Relaxed structures from a DFT study of interstitial O at the P core of the Lomer edge dislocation in GaP (F-43m)

They can include metastable forms and reference structures, such as a clean host or a free molecule. Learned potentials proposed many of the starting structures, and made any amorphous part.

The defect in the dipole's cell (Ga280OP280), relaxed in r2SCAN:
561
Lattice="19.1433 -19.3605 -1.9294 19.1434 19.3605 1.9258 0 0 15.4207" pbc="T T T"
Ga 19.171 -17.303 -0.008
P 17.366 -15.872 -0.004
P 21.191 -15.91 -0.003
Ga 19.653 -11.772 -0.002
Ga 23.507 -11.784 0.01
Ga 15.91 -11.679 -0.005
Ga 12.148 -11.513 -0.004
P 21.592 -10.387 -0.001
P 25.502 -10.444 0.004
P 10.209 -10.259 -0.002
P 14.079 -10.267 -0.003
P 17.818 -10.338 -0.001
Ga 8.294 -6.415 -0.001
Ga 12.118 -6.417 -0.001
Ga 15.869 -6.313 -0.001
Ga 19.588 -6.223 -0.002
Ga 23.444 -6.208 -0.002
Ga 27.372 -6.127 0
Ga 31.303 -6.146 0.007
P 10.206 -5.162 -0.001
P 6.458 -5.022 -0.002
P 13.953 -5.027 -0.001
P 17.653 -4.842 -0.002
P 21.464 -4.828 -0.002
P 25.349 -4.771 -0.003
P 33.32 -4.802 0.018
P 29.339 -4.666 0.002
Ga 8.997 -1.19 -0.001
Ga 11.418 -1.191 -0.001
Ga 5.325 -0.787 -0.002
Ga 15.088 -0.792 -0.001
Ga 1.466 -0.706 -0.005
Ga 18.943 -0.716 -0.002
Ga 22.826 -0.67 -0.002
Ga 35.864 -0.664 -0.013
Ga 26.776 -0.576 -0.003
Ga 31.904 -0.586 -0.005
P 18.792 -18.645 1.926
Ga 17.585 -14.511 1.926
Ga 21.4 -14.55 1.925
P 23.411 -13.194 1.925
P 19.543 -13.14 1.925
P 15.837 -13 1.926
Ga 10.208 -8.968 1.926
Ga 14.068 -8.975 1.926
Ga 17.82 -8.999 1.926
Ga 21.594 -8.996 1.925
Ga 25.489 -9.013 1.926
P 8.274 -7.706 1.927
P 12.142 -7.709 1.926
P 15.944 -7.628 1.926
P 19.686 -7.591 1.926
P 23.528 -7.611 1.925
P 27.419 -7.56 1.927
Ga 10.207 -3.882 1.927
Ga 6.576 -3.714 1.927
Ga 13.836 -3.718 1.926
Ga 17.462 -3.485 1.926
Ga 21.281 -3.453 1.925
Ga 25.219 -3.373 1.925
Ga 33.476 -3.375 1.925
Ga 29.345 -3.228 1.925
P 8.451 -2.428 1.927
P 11.962 -2.429 1.927
P 4.918 -2.125 1.926
P 15.494 -2.13 1.926
P 19.281 -2.066 1.926
P 23.14 -2.033 1.925
P 35.561 -2.031 1.92
P 27.148 -1.928 1.925
P 31.545 -1.933 1.926
Ga 7.86 1.833 1.927
Ga 12.556 1.83 1.926
Ga 3.888 2.018 1.927
Ga 16.529 2.011 1.926
Ga 20.387 2.058 1.926
Ga 24.173 2.118 1.926
Ga 34.528 2.114 1.922
Ga 27.699 2.574 1.925
Ga 31 2.571 1.924
P 10.209 2.984 1.927
P 5.993 3.334 1.927
P 14.425 3.328 1.926
P 18.373 3.439 1.926
P 22.191 3.491 1.926
P 25.756 3.77 1.925
P 32.944 3.766 1.923
P 29.351 4.118 1.924
Ga 8.272 7.419 1.93
Ga 12.147 7.413 1.928
Ga 16.066 7.553 1.927
Ga 19.902 7.588 1.926
Ga 23.648 7.692 1.927
Ga 27.412 7.853 1.924
P 10.209 8.881 1.929
P 14.066 8.9 1.928
P 17.964 8.971 1.927
P 21.736 9.025 1.926
P 25.48 9.1 1.925
Ga 16.103 13.145 1.929
Ga 19.963 13.139 1.926
Ga 23.684 13.053 1.924
P 18.085 14.531 1.927
P 21.897 14.523 1.925
Ga 23.506 -11.785 3.841
P 25.501 -10.445 3.847
P 20.274 17.3 3.849
Ga 19.171 -17.303 3.859
P 17.366 -15.872 3.855
P 21.191 -15.911 3.854
Ga 19.653 -11.772 3.853
Ga 15.91 -11.679 3.857
Ga 12.148 -11.513 3.856
P 21.592 -10.387 3.851
P 10.209 -10.259 3.855
P 14.079 -10.268 3.855
P 17.818 -10.338 3.853
Ga 8.295 -6.415 3.854
Ga 12.119 -6.418 3.854
Ga 15.869 -6.312 3.854
Ga 19.589 -6.222 3.853
Ga 23.446 -6.207 3.852
Ga 27.377 -6.124 3.853
Ga 31.32 -6.129 3.852
P 10.207 -5.162 3.854
P 6.459 -5.023 3.854
P 13.953 -5.026 3.854
P 17.654 -4.842 3.853
P 21.465 -4.828 3.853
P 25.352 -4.77 3.852
P 33.346 -4.773 3.852
P 29.349 -4.658 3.853
Ga 8.996 -1.189 3.854
Ga 11.418 -1.19 3.854
Ga 5.324 -0.788 3.855
Ga 15.088 -0.792 3.853
Ga 1.47 -0.713 3.855
Ga 18.943 -0.716 3.853
Ga 22.828 -0.67 3.853
Ga 35.874 -0.67 3.852
Ga 26.779 -0.576 3.853
Ga 31.918 -0.578 3.852
P 7.426 0.516 3.854
P 12.988 0.514 3.854
P 3.52 0.67 3.855
P 16.893 0.665 3.853
P 20.768 0.712 3.853
P 24.654 0.784 3.853
P 34.045 0.781 3.852
P 28.229 1.293 3.852
P 30.47 1.292 3.852
Ga 10.209 4.45 3.854
Ga 6.153 4.718 3.854
Ga 14.264 4.711 3.854
Ga 18.162 4.806 3.853
Ga 21.974 4.852 3.853
Ga 25.658 5.093 3.853
Ga 33.043 5.087 3.852
Ga 29.351 5.365 3.852
P 8.249 5.97 3.854
P 12.168 5.967 3.854
P 16.152 6.156 3.854
P 20.015 6.22 3.853
P 23.721 6.366 3.853
P 27.418 6.571 3.853
P 31.285 6.567 3.852
Ga 10.204 10.322 3.858
Ga 14.073 10.331 3.855
Ga 17.961 10.36 3.855
Ga 21.734 10.366 3.853
Ga 25.489 10.393 3.853
P 16.027 11.743 3.856
P 23.61 11.737 3.852
P 12.135 11.785 3.861
P 19.867 11.771 3.854
Ga 18.275 15.91 3.853
Ga 22.092 15.881 3.852
Ga 21.441 -14.498 5.745
P 18.8 -18.627 5.806
Ga 17.584 -14.528 5.794
P 23.439 -13.168 5.765
P 19.544 -13.142 5.779
P 15.842 -13.006 5.786
Ga 10.207 -8.966 5.782
Ga 14.068 -8.973 5.782
Ga 17.822 -9 5.782
Ga 21.597 -8.998 5.779
Ga 25.486 -9.019 5.776
P 8.273 -7.705 5.782
P 12.142 -7.708 5.782
P 15.946 -7.628 5.781
P 19.687 -7.592 5.78
P 23.528 -7.612 5.779
P 27.417 -7.563 5.777
Ga 10.207 -3.882 5.782
Ga 6.576 -3.714 5.782
Ga 13.836 -3.717 5.782
Ga 17.462 -3.485 5.781
Ga 21.282 -3.453 5.781
Ga 25.219 -3.373 5.78
Ga 33.476 -3.375 5.78
Ga 29.345 -3.228 5.78
P 8.451 -2.428 5.781
P 11.962 -2.429 5.782
P 4.918 -2.125 5.784
P 15.494 -2.129 5.781
P 19.281 -2.066 5.781
P 23.14 -2.033 5.781
P 35.561 -2.031 5.783
P 27.148 -1.929 5.78
P 31.545 -1.933 5.778
Ga 7.86 1.832 5.782
Ga 12.556 1.83 5.781
Ga 3.888 2.018 5.783
Ga 16.529 2.011 5.781
Ga 20.387 2.058 5.781
Ga 24.173 2.118 5.781
Ga 34.528 2.114 5.781
Ga 27.699 2.574 5.78
Ga 31 2.571 5.781
P 10.209 2.984 5.781
P 5.993 3.334 5.782
P 14.425 3.328 5.781
P 18.373 3.439 5.781
P 22.191 3.491 5.781
P 25.756 3.77 5.78
P 32.944 3.766 5.782
P 29.351 4.118 5.78
Ga 8.271 7.416 5.779
Ga 12.148 7.412 5.781
Ga 16.067 7.552 5.781
Ga 19.903 7.587 5.781
Ga 23.648 7.692 5.779
Ga 27.412 7.853 5.781
P 10.207 8.877 5.781
P 14.067 8.899 5.781
P 17.966 8.969 5.781
P 21.737 9.025 5.78
P 25.481 9.1 5.78
Ga 19.966 13.141 5.781
Ga 23.686 13.053 5.78
Ga 16.109 13.151 5.782
P 18.089 14.535 5.781
P 21.9 14.524 5.781
Ga 19.319 -17.174 7.653
P 17.383 -15.903 7.721
P 21.285 -15.828 7.675
Ga 19.659 -11.774 7.706
Ga 23.507 -11.785 7.702
Ga 15.911 -11.678 7.712
Ga 12.148 -11.512 7.71
P 21.594 -10.387 7.707
P 25.502 -10.445 7.705
P 10.209 -10.258 7.71
P 14.08 -10.267 7.71
P 17.821 -10.341 7.709
Ga 8.293 -6.414 7.71
Ga 12.118 -6.416 7.709
Ga 15.87 -6.313 7.709
Ga 19.589 -6.223 7.708
Ga 23.445 -6.209 7.707
Ga 27.371 -6.13 7.705
Ga 31.303 -6.147 7.697
P 10.206 -5.161 7.709
P 6.457 -5.022 7.71
P 13.954 -5.027 7.708
P 17.654 -4.842 7.708
P 21.464 -4.828 7.708
P 25.349 -4.772 7.707
P 33.32 -4.803 7.686
P 29.338 -4.667 7.702
Ga 8.997 -1.19 7.709
Ga 11.418 -1.191 7.71
Ga 5.325 -0.787 7.712
Ga 15.088 -0.792 7.708
Ga 1.466 -0.706 7.715
Ga 18.943 -0.716 7.708
Ga 22.826 -0.67 7.708
Ga 35.864 -0.664 7.716
Ga 26.776 -0.576 7.708
Ga 31.904 -0.586 7.709
P 7.429 0.518 7.711
P 12.988 0.514 7.709
P 3.524 0.674 7.714
P 16.893 0.665 7.708
P 20.767 0.712 7.708
P 24.653 0.785 7.708
P 34.034 0.777 7.708
P 28.226 1.294 7.709
P 30.467 1.291 7.709
Ga 10.214 4.452 7.707
Ga 6.166 4.723 7.703
Ga 14.266 4.711 7.709
Ga 18.162 4.806 7.708
Ga 21.974 4.852 7.708
Ga 25.655 5.097 7.704
Ga 33.047 5.08 7.717
Ga 29.353 5.364 7.709
P 8.257 5.974 7.707
P 12.171 5.968 7.708
P 16.153 6.157 7.709
P 20.014 6.22 7.708
P 23.718 6.369 7.706
P 27.419 6.57 7.708
P 31.289 6.563 7.71
Ga 10.203 10.321 7.705
Ga 14.073 10.331 7.707
Ga 17.96 10.36 7.708
Ga 21.734 10.365 7.708
Ga 25.489 10.394 7.708
P 16.027 11.743 7.707
P 23.61 11.737 7.708
P 12.134 11.785 7.701
P 19.867 11.77 7.708
Ga 18.275 15.91 7.71
Ga 22.092 15.881 7.71
P 20.274 17.3 7.712
P 19.174 -18.406 9.636
Ga 17.592 -14.524 9.636
Ga 21.439 -14.502 9.636
P 23.44 -13.171 9.635
P 19.548 -13.141 9.636
P 15.844 -13.008 9.636
Ga 10.207 -8.966 9.637
Ga 14.068 -8.972 9.636
Ga 17.823 -9 9.636
Ga 21.597 -8.998 9.635
Ga 25.486 -9.019 9.635
P 8.272 -7.705 9.637
P 12.141 -7.707 9.637
P 15.946 -7.628 9.636
P 19.688 -7.592 9.636
P 23.528 -7.612 9.635
P 27.416 -7.563 9.634
Ga 10.204 -3.881 9.636
Ga 6.571 -3.712 9.637
Ga 13.837 -3.719 9.636
Ga 17.461 -3.485 9.636
Ga 21.279 -3.454 9.635
Ga 25.214 -3.373 9.635
Ga 33.418 -3.426 9.609
Ga 29.328 -3.238 9.629
P 8.448 -2.427 9.637
P 11.963 -2.432 9.636
P 4.912 -2.122 9.642
P 15.494 -2.13 9.636
P 19.28 -2.066 9.636
P 35.476 -2.116 9.583
P 23.137 -2.033 9.636
P 31.505 -1.954 9.624
P 27.141 -1.929 9.636
Ga 7.881 1.836 9.635
Ga 12.559 1.83 9.636
Ga 3.928 2.034 9.627
Ga 16.529 2.011 9.636
Ga 20.386 2.058 9.636
Ga 24.17 2.12 9.635
Ga 27.689 2.585 9.628
Ga 31 2.562 9.644
P 10.217 2.987 9.636
P 6.021 3.344 9.634
P 14.427 3.329 9.637
P 18.372 3.439 9.636
P 22.189 3.492 9.636
P 32.956 3.748 9.641
P 25.747 3.778 9.632
P 29.354 4.116 9.636
Ga 8.274 7.418 9.635
Ga 12.148 7.413 9.636
Ga 16.066 7.553 9.636
Ga 19.902 7.588 9.636
Ga 23.648 7.692 9.635
Ga 27.412 7.853 9.636
P 10.21 8.881 9.635
P 14.066 8.9 9.635
P 17.965 8.971 9.636
P 21.736 9.025 9.635
P 25.48 9.1 9.636
Ga 16.102 13.145 9.634
Ga 19.963 13.139 9.636
Ga 23.684 13.053 9.637
P 18.084 14.53 9.635
P 21.897 14.523 9.637
Ga 34.528 2.07 9.658
Ga 19.32 -17.174 11.619
P 17.383 -15.903 11.551
P 21.286 -15.827 11.597
Ga 19.659 -11.774 11.565
Ga 23.507 -11.785 11.568
Ga 15.911 -11.678 11.561
Ga 12.148 -11.512 11.563
P 21.594 -10.387 11.564
P 25.502 -10.445 11.565
P 10.209 -10.259 11.564
P 14.08 -10.267 11.563
P 17.821 -10.341 11.564
Ga 8.292 -6.414 11.565
Ga 12.117 -6.416 11.564
Ga 15.869 -6.313 11.564
Ga 19.588 -6.223 11.563
Ga 23.444 -6.209 11.563
Ga 27.371 -6.129 11.563
Ga 31.303 -6.142 11.563
P 10.205 -5.161 11.565
P 6.456 -5.022 11.565
P 13.953 -5.026 11.564
P 17.654 -4.842 11.563
P 21.464 -4.828 11.563
P 25.348 -4.772 11.563
P 33.319 -4.792 11.563
P 29.336 -4.664 11.563
Ga 9.007 -1.193 11.565
Ga 11.425 -1.195 11.565
Ga 35.496 -0.88 11.562
Ga 5.359 -0.781 11.565
Ga 15.088 -0.792 11.564
Ga 1.569 -0.732 11.565
Ga 18.941 -0.716 11.564
Ga 22.82 -0.67 11.563
Ga 26.765 -0.574 11.563
Ga 31.803 -0.608 11.562
O 36.822 0.427 11.564
P 7.452 0.523 11.565
P 12.989 0.514 11.564
P 3.575 0.697 11.566
P 16.892 0.665 11.564
P 20.764 0.712 11.563
P 33.857 0.747 11.562
P 24.644 0.785 11.563
P 28.186 1.312 11.563
P 30.413 1.283 11.563
Ga 10.216 4.453 11.564
Ga 6.17 4.725 11.565
Ga 14.266 4.712 11.564
Ga 18.162 4.806 11.564
Ga 21.973 4.853 11.564
Ga 25.656 5.095 11.563
Ga 33.048 5.08 11.562
Ga 29.352 5.364 11.563
P 8.26 5.976 11.565
P 12.172 5.97 11.564
P 16.153 6.158 11.564
P 20.014 6.221 11.564
P 23.719 6.368 11.563
P 27.418 6.57 11.563
P 31.289 6.563 11.562
Ga 10.203 10.322 11.563
Ga 14.069 10.33 11.563
Ga 17.958 10.36 11.564
Ga 21.733 10.364 11.563
Ga 25.488 10.393 11.564
P 16.022 11.742 11.563
P 23.609 11.737 11.564
P 12.132 11.787 11.562
P 19.865 11.769 11.563
Ga 18.252 15.896 11.57
Ga 22.079 15.882 11.564
P 20.251 17.302 11.569
P 18.8 -18.626 13.466
Ga 17.585 -14.527 13.478
Ga 21.441 -14.497 13.527
P 23.44 -13.167 13.506
P 19.544 -13.142 13.493
P 15.842 -13.006 13.487
Ga 10.207 -8.966 13.491
Ga 14.068 -8.972 13.49
Ga 17.821 -9 13.491
Ga 21.596 -8.998 13.492
Ga 25.486 -9.018 13.493
Ga 29.346 -9.038 13.492
P 8.272 -7.705 13.492
P 12.141 -7.707 13.491
P 15.945 -7.628 13.491
P 19.687 -7.592 13.491
P 23.528 -7.612 13.491
P 27.416 -7.562 13.492
Ga 10.204 -3.882 13.493
Ga 6.571 -3.712 13.492
Ga 13.837 -3.719 13.493
Ga 17.461 -3.485 13.491
Ga 21.279 -3.453 13.491
Ga 25.214 -3.373 13.49
Ga 33.418 -3.426 13.516
Ga 29.328 -3.237 13.496
P 8.448 -2.427 13.492
P 11.963 -2.432 13.494
P 4.912 -2.122 13.489
P 15.493 -2.13 13.492
P 19.28 -2.066 13.491
P 35.477 -2.115 13.541
P 23.137 -2.033 13.49
P 31.506 -1.954 13.5
P 27.141 -1.929 13.49
Ga 7.881 1.837 13.495
Ga 12.559 1.83 13.492
Ga 3.928 2.034 13.504
Ga 16.529 2.011 13.491
Ga 20.385 2.058 13.491
Ga 24.17 2.12 13.492
Ga 34.528 2.07 13.466
Ga 27.689 2.585 13.497
Ga 31.001 2.562 13.482
P 10.217 2.987 13.493
P 6.021 3.344 13.496
P 14.426 3.329 13.492
P 18.372 3.44 13.492
P 22.189 3.492 13.492
P 32.957 3.748 13.484
P 25.747 3.778 13.494
P 29.354 4.116 13.49
Ga 8.274 7.419 13.494
Ga 12.148 7.414 13.492
Ga 16.065 7.553 13.492
Ga 19.901 7.588 13.491
Ga 23.648 7.692 13.491
Ga 27.412 7.853 13.49
P 10.209 8.881 13.493
P 14.066 8.901 13.492
P 17.964 8.971 13.492
P 21.736 9.025 13.491
P 25.48 9.099 13.491
Ga 16.092 13.143 13.492
Ga 19.962 13.136 13.491
Ga 23.683 13.054 13.491
P 18.076 14.521 13.492
P 21.893 14.522 13.491
P 7.429 0.518 15.418
P 12.988 0.514 15.42
P 3.524 0.674 15.417
P 16.893 0.665 15.419
P 20.767 0.712 15.419
P 24.653 0.785 15.418
P 34.035 0.777 15.415
P 28.226 1.294 15.417
P 30.467 1.291 15.417
Ga 10.214 4.453 15.422
Ga 6.167 4.724 15.427
Ga 14.265 4.712 15.42
Ga 18.162 4.806 15.419
Ga 21.974 4.853 15.419
Ga 25.655 5.097 15.421
Ga 33.048 5.08 15.408
Ga 29.353 5.364 15.416
P 8.258 5.976 15.423
P 12.171 5.969 15.421
P 16.152 6.157 15.42
P 20.014 6.221 15.419
P 23.718 6.368 15.42
P 27.419 6.57 15.418
P 31.289 6.563 15.415
Ga 14.069 10.33 15.421
Ga 17.958 10.36 15.42
Ga 21.733 10.365 15.419
Ga 25.488 10.393 15.418
P 16.022 11.742 15.421
P 23.609 11.737 15.418
P 12.132 11.787 15.423
P 19.865 11.769 15.42
Ga 18.252 15.897 15.413
Ga 22.079 15.882 15.418
P 20.251 17.302 15.413
